Relaxed structures: Cu2ZnGeS4

In Cu2ZnGeS4, one Cu atom in 10 (site 1 of 2) was replaced by Na or Rh. All runs used one cell of 40 atoms, in which the atoms and the lattice relaxed.

Na substituting for Cu (site 1 of 2) in Cu2ZnGeS4 (I-4), 1 in 10, relaxed in HSE06:
{"group": "I-4", "cell": {"a": 12.05, "c": 10.648}, "sites": [["Cu", "2c", 0, 0.5, 0.25], ["Cu", "8g", 0.1032, 0.7, 0.4997], ["Cu", "8g", 0.1037, 0.2007, 0.7442], ["Ge", "2d", 0, 0.5, 0.75], ["Ge", "8g", 0.1034, 0.2032, 0.2551], ["Na", "2a", 0, 0, 0], ["S", "8g", 0.0433, 0.8458, 0.3738], ["S", "8g", 0.0435, 0.3552, 0.6263], ["S", "8g", 0.0541, 0.3452, 0.1296], ["S", "8g", 0.0587, 0.8391, 0.8562], ["S", "8g", 0.2476, 0.2523, 0.3756], ["Zn", "2b", 0, 0, 0.5], ["Zn", "8g", 0.0978, 0.6964, 0.9979]]}

Na substituting for Cu (site 1 of 2) in Cu2ZnGeS4 (I-4), 1 in 10, relaxed in PBEsol:
{"group": "I-4", "cell": {"a": 11.845, "c": 10.588}, "sites": [["Cu", "2c", 0, 0.5, 0.25], ["Cu", "8g", 0.1036, 0.6997, 0.4998], ["Cu", "8g", 0.1043, 0.2015, 0.7428], ["Ge", "2d", 0, 0.5, 0.75], ["Ge", "8g", 0.1033, 0.2037, 0.2557], ["Na", "2a", 0, 0, 0], ["S", "8g", 0.0434, 0.3509, 0.6238], ["S", "8g", 0.0486, 0.8457, 0.3759], ["S", "8g", 0.0541, 0.3501, 0.1282], ["S", "8g", 0.0549, 0.837, 0.8551], ["S", "8g", 0.2473, 0.2476, 0.8771], ["Zn", "2b", 0, 0, 0.5], ["Zn", "8g", 0.0976, 0.6966, 0.9983]]}

Na substituting for Cu (site 1 of 2) in Cu2ZnGeS4 (I-4), 1 in 10, relaxed in r2SCAN:
{"group": "I-4", "cell": {"a": 11.937, "c": 10.624}, "sites": [["Cu", "2c", 0, 0.5, 0.25], ["Cu", "8g", 0.1034, 0.6998, 0.4997], ["Cu", "8g", 0.104, 0.2014, 0.7434], ["Ge", "2d", 0, 0.5, 0.75], ["Ge", "8g", 0.1032, 0.2033, 0.2553], ["Na", "2a", 0, 0, 0], ["S", "8g", 0.0435, 0.3528, 0.6248], ["S", "8g", 0.0464, 0.8458, 0.3748], ["S", "8g", 0.0541, 0.3479, 0.1288], ["S", "8g", 0.0566, 0.838, 0.8557], ["S", "8g", 0.2478, 0.7504, 0.1236], ["Zn", "2b", 0, 0, 0.5], ["Zn", "8g", 0.0978, 0.6966, 0.9982]]}

Na substituting for Cu (site 1 of 2) in Cu2ZnGeS4 (I-4), 1 in 10, relaxed in r2SCAN+D3(BJ):
{"group": "I-4", "cell": {"a": 11.867, "c": 10.569}, "sites": [["Cu", "2c", 0, 0.5, 0.25], ["Cu", "8g", 0.1034, 0.6998, 0.4998], ["Cu", "8g", 0.1041, 0.2013, 0.7432], ["Ge", "2d", 0, 0.5, 0.75], ["Ge", "8g", 0.1032, 0.2034, 0.2554], ["Na", "2a", 0, 0, 0], ["S", "8g", 0.0436, 0.3526, 0.6247], ["S", "8g", 0.0467, 0.8458, 0.3751], ["S", "8g", 0.054, 0.3482, 0.1288], ["S", "8g", 0.0561, 0.8383, 0.8559], ["S", "8g", 0.2477, 0.7508, 0.1235], ["Zn", "2b", 0, 0, 0.5], ["Zn", "8g", 0.0975, 0.6968, 0.9982]]}

Rh substituting for Cu (site 1 of 2) in Cu2ZnGeS4 (I-4), 1 in 10, spin-polarized, relaxed in HSE06:
{"group": "I-4", "cell": {"a": 11.959, "c": 10.665}, "sites": [["Cu", "2c", 0, 0.5, 0.25], ["Cu", "8g", 0.1007, 0.6981, 0.5007], ["Cu", "8g", 0.1022, 0.2006, 0.7454], ["Ge", "2d", 0, 0.5, 0.75], ["Ge", "8g", 0.1007, 0.2011, 0.2543], ["Rh", "2a", 0, 0, 0], ["S", "8g", 0.0456, 0.8457, 0.3748], ["S", "8g", 0.0477, 0.3557, 0.6268], ["S", "8g", 0.0529, 0.3447, 0.1293], ["S", "8g", 0.0534, 0.8511, 0.8633], ["S", "8g", 0.2476, 0.249, 0.3738], ["Zn", "2b", 0, 0, 0.5], ["Zn", "8g", 0.0979, 0.7025, 0.9988]]}

Rh substituting for Cu (site 1 of 2) in Cu2ZnGeS4 (I-4), 1 in 10, spin-polarized, relaxed in PBEsol:
{"group": "I-4", "cell": {"a": 11.771, "c": 10.559}, "sites": [["Cu", "2c", 0, 0.5, 0.25], ["Cu", "8g", 0.1003, 0.6986, 0.4999], ["Cu", "8g", 0.1008, 0.1997, 0.748], ["Ge", "2d", 0, 0.5, 0.75], ["Ge", "8g", 0.1018, 0.201, 0.253], ["Rh", "2a", 0, 0, 0], ["S", "8g", 0.047, 0.3498, 0.626], ["S", "8g", 0.0483, 0.8521, 0.8689], ["S", "8g", 0.05, 0.8461, 0.3751], ["S", "8g", 0.0528, 0.3502, 0.1271], ["S", "8g", 0.2473, 0.2512, 0.8764], ["Zn", "2b", 0, 0, 0.5], ["Zn", "8g", 0.0981, 0.7013, 0.9989]]}

Rh substituting for Cu (site 1 of 2) in Cu2ZnGeS4 (I-4), 1 in 10, spin-polarized, relaxed in r2SCAN:
{"group": "I-4", "cell": {"a": 11.843, "c": 10.637}, "sites": [["Cu", "2c", 0, 0.5, 0.25], ["Cu", "8g", 0.1008, 0.6978, 0.5005], ["Cu", "8g", 0.1013, 0.2006, 0.7456], ["Ge", "2d", 0, 0.5, 0.75], ["Ge", "8g", 0.101, 0.201, 0.2546], ["Rh", "2a", 0, 0, 0], ["S", "8g", 0.0478, 0.3531, 0.6256], ["S", "8g", 0.0484, 0.8457, 0.3756], ["S", "8g", 0.0507, 0.8514, 0.8642], ["S", "8g", 0.0528, 0.3473, 0.1286], ["S", "8g", 0.249, 0.7491, 0.6252], ["Zn", "2b", 0, 0, 0.5], ["Zn", "8g", 0.0976, 0.703, 0.9989]]}

Rh substituting for Cu (site 1 of 2) in Cu2ZnGeS4 (I-4), 1 in 10, spin-polarized, relaxed in r2SCAN+D3(BJ):
{"group": "I-4", "cell": {"a": 11.774, "c": 10.584}, "sites": [["Cu", "2c", 0, 0.5, 0.25], ["Cu", "8g", 0.1008, 0.6977, 0.5006], ["Cu", "8g", 0.1015, 0.2007, 0.7452], ["Ge", "2d", 0, 0.5, 0.75], ["Ge", "8g", 0.101, 0.2011, 0.2548], ["Rh", "2a", 0, 0, 0], ["S", "8g", 0.0479, 0.353, 0.6253], ["S", "8g", 0.0486, 0.8456, 0.3759], ["S", "8g", 0.0503, 0.8514, 0.8639], ["S", "8g", 0.0528, 0.3475, 0.1286], ["S", "8g", 0.2488, 0.2508, 0.875], ["Zn", "2b", 0, 0, 0.5], ["Zn", "8g", 0.0975, 0.7033, 0.9988]]}
